Relaxed structures from a DFT study of interstitial Fe at the 90° Shockley partial in Si (Fd-3m)

They can include metastable forms and reference structures, such as a clean host or a free molecule. Learned potentials proposed many of the starting structures, and made any amorphous part.

The defect in the dipole's cell (FeSi576, charge +1, net moment 3 μB), relaxed in r2SCAN:
577
Lattice="18.8433 -18.9121 -0.0004 21.0148 18.9121 -0.0003 0 0 15.3992" pbc="T T T"
Si 23.083 -12.99 0.046
Si 18.672 -12.201 0.042
Si 25.256 -12.157 0.037
Si 11.924 -9.855 0.034
Si 18.636 -9.842 -0.002
Si 14.166 -9.052 0.001
Si 9.705 -5.786 0.049
Si 30.708 5.784 0.033
Si 26.254 9.06 0.002
Si 21.785 9.852 -0.002
Si 28.493 9.86 0.034
Si 15.17 12.169 0.038
Si 21.755 12.212 0.043
Si 17.345 12.997 0.047
Si 21.009 -16.15 0.107
Si 16.561 -15.345 0.097
Si 16.456 -12.987 0.052
Si 7.475 -6.653 0.054
Si 9.695 -3.37 0.07
Si 31.772 -2.875 0.123
Si 5.068 -2.746 0.113
Si 35.365 2.757 0.122
Si 8.647 2.898 0.129
Si 30.748 3.34 0.086
Si 4.341 3.57 0.105
Si 32.945 6.652 0.053
Si 23.97 13 0.052
Si 17.252 15.348 0.111
Si 23.872 15.36 0.098
Si 19.426 16.16 0.108
Si 37.963 -0.394 0.202
Si 2.484 0.405 0.2
Si 4.741 -0.391 0.265
Si 35.711 0.408 0.288
Si 9.091 0.62 0.535
Si 31.306 -0.611 0.579
Si 11.36 0.629 1.423
Si 29.036 -0.611 1.506
Si 15.742 -0.395 1.688
Si 18.004 0.396 1.75
Si 24.664 0.409 1.705
Si 26.365 -5.931 1.844
Si 26.42 -3.593 1.81
Si 13.148 -3.473 1.823
Si 19.896 -3.541 1.825
Si 28.631 -2.906 1.794
Si 15.448 -2.74 1.817
Si 22.132 -2.737 1.816
Si 22.403 -0.387 1.753
Si 18.284 2.745 1.812
Si 24.972 2.753 1.816
Si 11.776 2.911 1.783
Si 13.99 3.597 1.8
Si 20.52 3.552 1.824
Si 14.052 5.936 1.841
Si 15.294 -9.836 1.931
Si 21.945 -9.844 1.918
Si 28.52 -9.796 1.864
Si 17.526 -9.053 1.918
Si 24.141 -9.039 1.907
Si 30.737 -6.786 1.861
Si 17.557 -6.69 1.875
Si 24.159 -6.696 1.865
Si 13.084 -5.854 1.879
Si 19.79 -5.9 1.866
Si 27.274 3.491 1.852
Si 20.629 5.911 1.865
Si 27.336 5.871 1.881
Si 16.258 6.705 1.863
Si 22.861 6.703 1.875
Si 9.686 6.799 1.859
Si 16.281 9.049 1.906
Si 22.897 9.066 1.918
Si 11.903 9.81 1.864
Si 25.128 9.85 1.931
Si 18.477 9.853 1.918
Si 17.697 -16.141 2.031
Si 19.894 -15.347 2.023
Si 13.093 -13.013 1.987
Si 19.786 -12.992 1.974
Si 15.32 -12.206 1.971
Si 21.984 -12.198 1.965
Si 10.814 -9.026 1.96
Si 10.827 -6.62 1.961
Si 32.914 -5.975 1.963
Si 6.318 -5.884 1.984
Si 32.857 -3.639 2.039
Si 6.246 -3.512 2.024
Si 34.991 -2.761 2.041
Si 8.466 -2.647 2.031
Si 5.439 2.77 2.04
Si 34.193 3.53 2.034
Si 7.567 3.662 2.042
Si 7.507 5.993 1.968
Si 29.597 6.621 1.957
Si 29.612 9.031 1.956
Si 18.444 12.207 1.966
Si 25.107 12.221 1.97
Si 20.641 13.003 1.974
Si 20.538 15.358 2.025
Si 22.734 16.153 2.031
Si 1.417 -0.399 2.119
Si 39.026 0.413 2.122
Si 31.978 2.66 2.054
Si 34.627 -0.417 2.22
Si 5.807 0.423 2.214
Si 8.087 -0.31 2.394
Si 32.351 0.327 2.409
Si 12.374 -0.303 3.418
Si 28.022 0.327 3.468
Si 25.738 -0.398 3.605
Si 14.668 0.407 3.588
Si 29.648 -3.747 3.741
Si 16.55 -3.538 3.748
Si 23.196 -3.531 3.745
Si 18.811 -2.75 3.746
Si 25.417 -2.741 3.726
Si 12.025 -2.645 3.74
Si 19.078 -0.399 3.682
Si 21.333 0.411 3.685
Si 14.997 2.75 3.717
Si 21.607 2.761 3.744
Si 17.219 3.54 3.741
Si 23.869 3.551 3.749
Si 10.773 3.759 3.734
Si 18.638 -9.84 3.848
Si 25.224 -9.825 3.836
Si 27.421 -9.051 3.791
Si 20.852 -9.048 3.837
Si 14.197 -6.665 3.809
Si 20.882 -6.69 3.795
Si 27.423 -6.731 3.773
Si 29.641 -6.053 3.774
Si 16.451 -5.9 3.795
Si 23.096 -5.887 3.786
Si 28.402 2.662 3.76
Si 17.323 5.897 3.783
Si 23.968 5.914 3.794
Si 10.779 6.064 3.772
Si 12.998 6.741 3.77
Si 19.537 6.7 3.794
Si 26.221 6.681 3.811
Si 13.001 9.061 3.791
Si 19.571 9.058 3.837
Si 15.197 9.838 3.833
Si 21.785 9.852 3.848
Si 16.562 -15.346 3.949
Si 16.457 -12.986 3.902
Si 23.083 -12.991 3.896
Si 18.672 -12.2 3.892
Si 25.255 -12.158 3.887
Si 11.93 -9.846 3.885
Si 14.169 -9.046 3.852
Si 7.476 -6.655 3.902
Si 9.706 -5.786 3.898
Si 9.696 -3.37 3.919
Si 30.731 3.387 3.928
Si 30.72 5.801 3.898
Si 32.95 6.668 3.905
Si 26.254 9.061 3.851
Si 28.495 9.857 3.881
Si 15.168 12.174 3.883
Si 21.755 12.212 3.892
Si 17.343 13.001 3.896
Si 23.97 13 3.901
Si 23.873 15.36 3.947
Si 21.008 -16.151 3.957
Si 31.774 -2.884 3.978
Si 5.068 -2.746 3.962
Si 37.951 -0.393 4.049
Si 35.367 2.759 3.968
Si 8.647 2.898 3.979
Si 4.341 3.569 3.955
Si 17.246 15.352 3.956
Si 19.421 16.162 3.957
Si 4.742 -0.391 4.115
Si 2.485 0.405 4.05
Si 35.694 0.403 4.118
Si 31.336 -0.607 4.389
Si 9.091 0.62 4.384
Si 29.069 -0.617 5.293
Si 11.36 0.629 5.272
Si 15.743 -0.394 5.538
Si 24.665 0.41 5.548
Si 28.645 -2.899 5.641
Si 22.406 -0.385 5.605
Si 18.005 0.397 5.601
Si 11.776 2.911 5.633
Si 13.99 3.598 5.65
Si 28.519 -9.798 5.714
Si 30.737 -6.787 5.71
Si 17.558 -6.69 5.725
Si 24.163 -6.693 5.715
Si 13.085 -5.851 5.729
Si 19.791 -5.899 5.716
Si 26.368 -5.925 5.693
Si 26.431 -3.587 5.655
Si 13.148 -3.471 5.673
Si 19.897 -3.54 5.675
Si 15.448 -2.739 5.667
Si 22.132 -2.734 5.666
Si 18.284 2.746 5.662
Si 24.97 2.754 5.669
Si 27.268 3.494 5.682
Si 20.52 3.552 5.674
Si 14.052 5.936 5.691
Si 20.629 5.911 5.714
Si 27.336 5.872 5.731
Si 16.257 6.705 5.712
Si 22.861 6.703 5.724
Si 9.686 6.798 5.709
Si 11.903 9.809 5.714
Si 13.094 -13.012 5.835
Si 19.787 -12.992 5.823
Si 15.32 -12.205 5.82
Si 21.984 -12.197 5.814
Si 15.295 -9.835 5.781
Si 21.946 -9.843 5.767
Si 17.526 -9.052 5.768
Si 10.814 -9.021 5.81
Si 24.142 -9.037 5.756
Si 10.827 -6.617 5.811
Si 32.916 -5.982 5.815
Si 6.319 -5.884 5.832
Si 7.507 5.992 5.818
Si 29.594 6.637 5.808
Si 16.28 9.049 5.753
Si 29.61 9.04 5.809
Si 22.897 9.066 5.767
Si 18.477 9.854 5.766
Si 25.128 9.851 5.78
Si 18.443 12.208 5.813
Si 25.107 12.221 5.819
Si 20.64 13.003 5.823
Si 17.699 -16.141 5.881
Si 19.895 -15.347 5.874
Si 32.859 -3.651 5.888
Si 6.246 -3.512 5.873
Si 34.988 -2.759 5.888
Si 8.467 -2.647 5.881
Si 31.964 2.662 5.883
Si 5.439 2.769 5.89
Si 34.184 3.528 5.875
Si 7.567 3.661 5.892
Si 20.537 15.359 5.873
Si 22.733 16.153 5.88
Si 1.414 -0.399 5.967
Si 39.022 0.412 5.966
Si 34.624 -0.412 6.063
Si 5.808 0.423 6.064
Si 8.088 -0.31 6.244
Si 32.345 0.325 6.241
Si 12.373 -0.302 7.268
Si 28.045 0.32 7.275
Si 25.752 -0.395 7.44
Si 14.667 0.408 7.438
Si 19.08 -0.398 7.533
Si 21.335 0.411 7.536
Si 27.421 -9.05 7.641
Si 20.883 -6.689 7.645
Si 27.424 -6.73 7.621
Si 29.643 -6.053 7.624
Si 16.452 -5.9 7.645
Si 23.098 -5.886 7.634
Si 29.651 -3.748 7.589
Si 16.55 -3.537 7.598
Si 23.2 -3.529 7.593
Si 18.811 -2.749 7.596
Si 25.422 -2.738 7.569
Si 12.025 -2.644 7.59
Si 28.398 2.662 7.592
Si 14.996 2.751 7.566
Si 21.605 2.762 7.595
Si 17.218 3.542 7.59
Si 23.865 3.553 7.598
Si 10.773 3.758 7.584
Si 17.322 5.899 7.632
Si 23.967 5.915 7.644
Si 10.779 6.063 7.622
Si 12.997 6.741 7.621
Si 19.537 6.701 7.643
Si 13.001 9.062 7.641
Si 23.083 -12.991 7.746
Si 18.673 -12.199 7.742
Si 25.255 -12.158 7.737
Si 11.931 -9.844 7.734
Si 18.639 -9.839 7.698
Si 25.225 -9.824 7.686
Si 14.17 -9.045 7.701
Si 20.853 -9.047 7.687
Si 14.198 -6.664 7.659
Si 9.706 -5.784 7.748
Si 30.718 5.806 7.743
Si 26.22 6.685 7.658
Si 19.571 9.058 7.686
Si 26.253 9.064 7.7
Si 15.198 9.833 7.684
Si 21.785 9.852 7.697
Si 28.492 9.866 7.731
Si 15.171 12.166 7.732
Si 21.755 12.212 7.741
Si 17.343 13 7.744
Si 21.009 -16.151 7.807
Si 16.559 -15.345 7.797
Si 16.458 -12.986 7.75
Si 7.474 -6.649 7.752
Si 9.696 -3.369 7.769
Si 31.778 -2.887 7.824
Si 5.069 -2.747 7.811
Si 35.364 2.76 7.811
Si 8.647 2.898 7.829
Si 30.726 3.391 7.762
Si 4.341 3.569 7.805
Si 32.95 6.67 7.751
Si 23.97 13 7.751
Si 17.246 15.352 7.8
Si 23.873 15.359 7.796
Si 19.422 16.161 7.805
Si 37.952 -0.394 7.896
Si 2.486 0.405 7.897
Si 4.742 -0.392 7.964
Si 35.697 0.405 7.959
Si 31.332 -0.608 8.218
Si 9.091 0.62 8.235
Si 29.066 -0.615 9.122
Si 11.36 0.629 9.123
Si 15.741 -0.394 9.388
Si 18.002 0.398 9.449
Si 24.68 0.409 9.39
Si 26.369 -5.924 9.541
Si 26.432 -3.586 9.5
Si 13.148 -3.471 9.523
Si 19.899 -3.539 9.524
Si 28.646 -2.896 9.486
Si 15.447 -2.739 9.517
Si 22.135 -2.733 9.513
Si 22.416 -0.385 9.452
Si 18.283 2.747 9.512
Si 24.969 2.755 9.515
Si 11.776 2.911 9.483
Si 27.266 3.495 9.516
Si 13.99 3.598 9.5
Si 20.518 3.553 9.523
Si 14.052 5.936 9.541
Si 15.295 -9.834 9.63
Si 21.946 -9.843 9.617
Si 28.52 -9.798 9.563
Si 17.527 -9.052 9.618
Si 24.143 -9.037 9.606
Si 30.737 -6.786 9.56
Si 17.559 -6.689 9.574
Si 24.163 -6.693 9.563
Si 13.085 -5.851 9.579
Si 19.792 -5.898 9.565
Si 20.628 5.912 9.564
Si 27.334 5.874 9.576
Si 29.589 6.645 9.648
Si 16.258 6.705 9.563
Si 22.86 6.704 9.573
Si 9.686 6.798 9.559
Si 16.281 9.049 9.605
Si 22.897 9.067 9.617
Si 11.902 9.81 9.565
Si 18.478 9.853 9.616
Si 25.128 9.851 9.63
Si 17.698 -16.141 9.729
Si 19.895 -15.347 9.723
Si 13.095 -13.009 9.681
Si 19.787 -12.991 9.673
Si 15.322 -12.204 9.669
Si 21.985 -12.197 9.664
Si 10.814 -9.021 9.659
Si 10.827 -6.616 9.662
Si 32.919 -5.989 9.663
Si 6.318 -5.884 9.684
Si 32.865 -3.659 9.728
Si 6.246 -3.512 9.724
Si 34.991 -2.762 9.735
Si 8.466 -2.647 9.731
Si 31.963 2.674 9.717
Si 5.439 2.769 9.74
Si 34.186 3.532 9.72
Si 7.567 3.661 9.742
Si 7.507 5.993 9.668
Si 29.607 9.046 9.655
Si 18.444 12.206 9.661
Si 25.106 12.221 9.67
Si 20.641 13.002 9.672
Si 20.538 15.358 9.72
Si 22.734 16.153 9.729
Si 1.418 -0.399 9.816
Si 39.027 0.413 9.81
Si 34.629 -0.415 9.903
Si 5.807 0.423 9.913
Si 8.087 -0.31 10.094
Si 32.355 0.339 10.053
Si 12.373 -0.303 11.118
Si 28.055 0.334 11.109
Si 25.76 -0.397 11.288
Si 14.667 0.407 11.288
Si 29.649 -3.742 11.438
Si 16.549 -3.538 11.447
Si 23.2 -3.529 11.441
Si 18.81 -2.749 11.444
Si 25.424 -2.739 11.415
Si 12.024 -2.645 11.441
Si 19.078 -0.398 11.38
Si 21.332 0.411 11.378
Si 28.394 2.673 11.431
Si 14.997 2.751 11.417
Si 21.604 2.762 11.444
Si 17.219 3.541 11.441
Si 23.864 3.553 11.444
Si 10.773 3.759 11.434
Si 18.638 -9.84 11.548
Si 25.225 -9.824 11.535
Si 20.853 -9.047 11.537
Si 27.422 -9.05 11.49
Si 14.197 -6.665 11.509
Si 20.883 -6.689 11.494
Si 27.424 -6.73 11.469
Si 29.642 -6.049 11.474
Si 16.451 -5.9 11.494
Si 23.098 -5.886 11.483
Si 17.322 5.898 11.483
Si 23.966 5.915 11.493
Si 10.779 6.064 11.472
Si 12.998 6.741 11.471
Si 19.537 6.701 11.494
Si 26.22 6.681 11.506
Si 13.001 9.062 11.491
Si 19.571 9.059 11.537
Si 15.198 9.836 11.536
Si 21.785 9.852 11.548
Si 16.56 -15.345 11.647
Si 16.457 -12.986 11.599
Si 23.083 -12.991 11.595
Si 18.673 -12.2 11.592
Si 25.256 -12.157 11.586
Si 11.93 -9.844 11.584
Si 14.169 -9.045 11.55
Si 7.475 -6.652 11.604
Si 9.705 -5.786 11.599
Si 9.695 -3.369 11.62
Si 30.713 3.418 11.584
Si 30.713 5.824 11.582
Si 32.951 6.669 11.599
Si 26.253 9.062 11.551
Si 28.493 9.861 11.583
Si 15.17 12.17 11.586
Si 21.755 12.212 11.592
Si 17.346 12.996 11.593
Si 23.97 13 11.601
Si 17.251 15.347 11.645
Si 23.872 15.36 11.647
Si 21.009 -16.151 11.656
Si 31.787 -2.907 11.669
Si 5.068 -2.747 11.662
Si 37.966 -0.395 11.741
Si 2.484 0.405 11.748
Si 35.364 2.758 11.656
Si 8.647 2.898 11.679
Si 4.341 3.569 11.654
Si 19.426 16.159 11.655
Si 4.741 -0.391 11.815
Si 35.714 0.407 11.79
Si 31.367 -0.618 12.017
Si 9.09 0.62 12.084
Si 29.083 -0.626 12.946
Si 11.36 0.629 12.973
Si 15.742 -0.395 13.238
Si 24.663 0.413 13.221
Si 26.43 -3.584 13.347
Si 28.648 -2.899 13.349
Si 22.403 -0.386 13.297
Si 18.005 0.397 13.299
Si 11.776 2.911 13.333
Si 28.52 -9.796 13.413
Si 30.738 -6.783 13.41
Si 17.556 -6.692 13.424
Si 24.164 -6.692 13.413
Si 13.084 -5.853 13.429
Si 19.789 -5.901 13.414
Si 26.372 -5.924 13.39
Si 13.148 -3.472 13.373
Si 19.895 -3.542 13.373
Si 15.448 -2.74 13.367
Si 22.131 -2.736 13.36
Si 18.284 2.746 13.362
Si 24.964 2.756 13.364
Si 27.263 3.489 13.361
Si 13.99 3.597 13.35
Si 20.52 3.552 13.374
Si 14.052 5.936 13.391
Si 20.629 5.911 13.414
Si 27.332 5.869 13.427
Si 16.258 6.705 13.413
Si 22.861 6.703 13.424
Si 9.686 6.799 13.409
Si 11.904 9.811 13.414
Si 13.087 -13.021 13.532
Si 19.787 -12.991 13.523
Si 15.318 -12.213 13.519
Si 21.985 -12.196 13.514
Si 15.291 -9.84 13.48
Si 21.947 -9.842 13.467
Si 17.524 -9.056 13.467
Si 10.814 -9.024 13.51
Si 24.144 -9.036 13.455
Si 10.827 -6.619 13.512
Si 32.918 -5.981 13.519
Si 6.318 -5.884 13.534
Si 31.945 2.681 13.522
Si 7.508 5.993 13.518
Si 29.589 6.632 13.501
Si 16.281 9.049 13.456
Si 29.609 9.038 13.51
Si 22.897 9.066 13.468
Si 25.128 9.85 13.481
Si 18.477 9.853 13.467
Si 18.444 12.207 13.514
Si 25.107 12.221 13.52
Si 20.641 13.003 13.523
Si 17.698 -16.141 13.579
Si 19.895 -15.347 13.573
Si 32.86 -3.647 13.591
Si 6.245 -3.512 13.574
Si 35.002 -2.783 13.587
Si 8.466 -2.647 13.581
Si 5.439 2.77 13.59
Si 34.194 3.515 13.578
Si 7.568 3.662 13.591
Si 20.538 15.358 13.573
Si 22.734 16.153 13.58
Si 1.415 -0.399 13.667
Si 39.023 0.412 13.665
Si 34.72 -0.432 13.763
Si 32.473 0.323 13.818
Si 5.807 0.423 13.763
Si 8.087 -0.31 13.944
Fe 30.251 0.857 14.445
Si 12.373 -0.303 14.967
Si 25.677 -0.424 15.134
Si 27.947 0.305 15.073
Si 14.667 0.407 15.138
Si 19.079 -0.399 15.231
Si 21.334 0.411 15.231
Si 27.422 -9.048 15.34
Si 20.879 -6.693 15.344
Si 27.423 -6.728 15.322
Si 29.643 -6.051 15.324
Si 16.45 -5.903 15.344
Si 23.093 -5.893 15.333
Si 29.648 -3.743 15.297
Si 16.549 -3.539 15.298
Si 23.185 -3.539 15.29
Si 18.811 -2.751 15.295
Si 25.41 -2.767 15.269
Si 12.024 -2.645 15.29
Si 28.357 2.657 15.293
Si 14.997 2.75 15.266
Si 21.606 2.761 15.295
Si 17.219 3.541 15.29
Si 23.868 3.552 15.298
Si 10.773 3.758 15.284
Si 17.323 5.897 15.333
Si 23.967 5.914 15.344
Si 10.779 6.064 15.322
Si 12.998 6.741 15.32
Si 19.537 6.701 15.344
Si 13.001 9.061 15.341
Si 25.225 -9.823 15.386
Si 20.851 -9.05 15.386
Si 14.195 -6.669 15.358
Si 26.221 6.679 15.359
Si 19.571 9.059 15.387
Si 15.198 9.835 15.385
